Relaxed surfaces of HfAu2 (I4/mmm)

Miller indices refer to the conventional cell with roughly a = 3.5 Å, c = 8.7 Å. A slab's termination, or an adsorbate's site, needn't be the most stable one. Unless it was free, the lattice is the bulk crystal's, which may come from another functional.

A (110) slab (10 Au and 5 Hf atoms), relaxed in r2SCAN:
15
Lattice="5.0241 0 0 -2.512 4.3614 0 0 0 25.0481" pbc="T T F"
Hf 0 0 7.528
Au 2.512 1.448 7.472
Au 0 2.914 7.472
Hf 2.512 0 9.924
Au 0 1.443 10.037
Au 2.512 2.919 10.037
Hf 0 0 12.524
Au 2.512 1.441 12.524
Au 0 2.92 12.524
Au 0 1.443 15.011
Au 2.512 2.919 15.011
Hf 2.512 0 15.124
Hf 0 0 17.52
Au 2.512 1.448 17.576
Au 0 2.914 17.576

A (001) slab (8 Au and 4 Hf atoms), relaxed in r2SCAN:
12
Lattice="3.5525 0 0 0 3.5525 0 0 0 31.0062" pbc="T T F"
Au 0 0 7.525
Hf 1.776 1.776 8.888
Au 0 0 10.419
Au 1.776 1.776 11.883
Hf 0 0 13.312
Au 1.776 1.776 14.783
Au 0 0 16.223
Hf 1.776 1.776 17.694
Au 0 0 19.123
Au 1.776 1.776 20.587
Hf 0 0 22.118
Au 1.776 1.776 23.481

A (211) slab (14 Au and 7 Hf atoms), relaxed in r2SCAN:
21
Lattice="5.0331 0 0 1.2718 6.9968 0 0 0 25.4176" pbc="T T F"
Au 4.806 2.874 7.564
Hf 2.519 4.152 8.203
Au 5.038 5.523 8.567
Au 2.531 6.815 9.006
Hf 3.798 1.165 9.418
Au 1.321 2.474 10.055
Au 3.799 3.846 10.715
Hf 1.274 5.248 11.12
Au 3.799 6.586 11.7
Au 5.018 0.931 12.115
Hf 2.526 2.26 12.709
Au 5.066 3.588 13.302
Au 2.524 4.93 13.718
Hf 5.049 6.268 14.298
Au 1.252 0.673 14.703
Au 3.73 2.045 15.362
Hf 1.253 3.354 16
Au 3.792 4.7 16.411
Au 1.284 5.993 16.85
Hf 2.532 0.368 17.214
Au 5.278 1.645 17.854
